Relaxed structures: InP/CdS0.875Te0.125 on InP(110)

Each layer is strained to the substrate's lattice, and an alloy is one quasirandom cell.

A superlattice of the two layers (Cd32In32P32S28Te4), relaxed in r2SCAN:
128
Lattice="8.3226 0 0 0 11.77 0 0 0 33.6334" pbc="T T T"
P 6.264 4.519 1.036
P 2.061 10.312 1.022
In 0.005 0.021 1.077
P 2.053 4.519 1.084
In 4.153 5.908 1.109
P 6.26 10.322 1.088
In 0.001 5.963 1.172
In 4.155 11.705 1.208
P 8.318 1.559 3.108
In 2.076 3.028 3.132
In 6.242 3.043 3.107
P 4.164 7.465 3.129
In 2.075 8.93 3.149
P 4.162 1.561 3.157
P 8.317 7.476 3.193
In 6.244 8.941 3.201
In 0 0.102 5.213
P 2.084 4.493 5.226
P 6.237 4.493 5.215
In 0 5.957 5.238
In 4.159 5.976 5.206
P 2.084 10.403 5.231
In 4.158 0.114 5.254
P 6.236 10.412 5.268
P 0 1.569 7.301
P 4.159 1.575 7.33
In 2.079 3.041 7.317
In 6.242 3.04 7.311
P 0 7.446 7.308
P 4.16 7.446 7.295
In 2.079 8.921 7.308
In 6.242 8.916 7.324
In 0.001 0.096 9.385
In 4.16 0.088 9.395
P 2.079 4.512 9.396
P 6.243 4.51 9.395
In 0 5.981 9.39
In 4.161 5.98 9.382
P 2.079 10.388 9.396
P 6.243 10.392 9.398
P 0.001 1.563 11.47
P 4.161 1.567 11.465
In 2.08 3.039 11.474
In 6.243 3.039 11.48
P 0.001 7.446 11.469
P 4.161 7.445 11.467
In 2.08 8.92 11.482
In 6.243 8.915 11.47
In 4.161 0.097 13.541
P 6.243 10.4 13.539
In 0.002 0.098 13.56
P 2.081 4.508 13.561
P 6.243 4.509 13.571
In 0.002 5.984 13.555
In 4.161 5.985 13.559
P 2.081 10.392 13.57
In 6.243 8.85 15.541
P 4.165 1.518 15.632
In 2.079 2.934 15.557
In 6.246 2.949 15.582
P 8.32 7.415 15.646
In 2.082 8.844 15.591
P 8.32 1.508 15.67
P 4.166 7.414 15.658
Cd 0.004 5.82 17.598
Cd 4.159 5.841 17.633
Cd 4.16 11.757 17.628
S 2.086 4.326 17.677
S 6.239 4.316 17.729
S 2.085 10.224 17.743
S 6.246 10.23 17.671
Cd 0.011 11.766 17.703
Cd 6.245 8.541 19.586
S 4.14 1.441 19.735
S 0.039 7.174 19.747
S 0.033 1.421 19.841
Cd 2.077 2.923 19.811
S 4.122 7.176 19.805
Cd 2.072 8.691 19.799
Cd 6.254 2.857 19.854
Cd 4.014 11.667 21.717
S 2.056 4.384 21.897
S 6.27 4.373 21.907
Cd 8.318 5.878 21.917
S 2.032 10.121 21.902
Te 6.284 10.119 21.853
Cd 0.138 0.056 21.976
Cd 4.168 5.812 21.957
Te 4.149 1.381 24.044
Cd 1.957 3.044 24.047
Cd 6.378 3.006 24.046
S 0.025 1.409 24.114
S 0.036 7.219 24.079
S 4.127 7.205 24.092
Cd 2.09 8.747 24.055
Cd 6.235 8.616 24.174
S 2.061 4.343 26.203
S 6.264 4.345 26.203
Cd 0.014 5.804 26.184
Cd 4.151 5.757 26.182
S 2.051 10.146 26.192
S 6.284 10.155 26.187
Cd 0.013 11.69 26.196
Cd 4.164 11.549 26.303
Cd 6.247 8.556 28.142
S 4.143 1.425 28.247
S 0.022 1.405 28.28
Cd 2.072 2.905 28.286
Cd 6.254 2.863 28.29
S 0.036 7.194 28.283
S 4.123 7.188 28.285
Cd 2.069 8.697 28.278
Cd 4.011 11.657 30.24
Cd 0.129 0.048 30.426
S 2.051 4.365 30.38
S 6.268 4.36 30.363
Cd 4.163 5.791 30.427
Cd 8.316 5.857 30.431
S 2.028 10.12 30.381
Te 6.276 10.112 30.416
Te 4.143 1.474 32.513
S 0.026 1.438 32.573
Cd 6.397 3.11 32.584
Cd 1.934 3.155 32.621
S 0.028 7.245 32.599
S 4.125 7.229 32.566
Cd 2.085 8.831 32.602
Cd 6.228 8.691 32.804
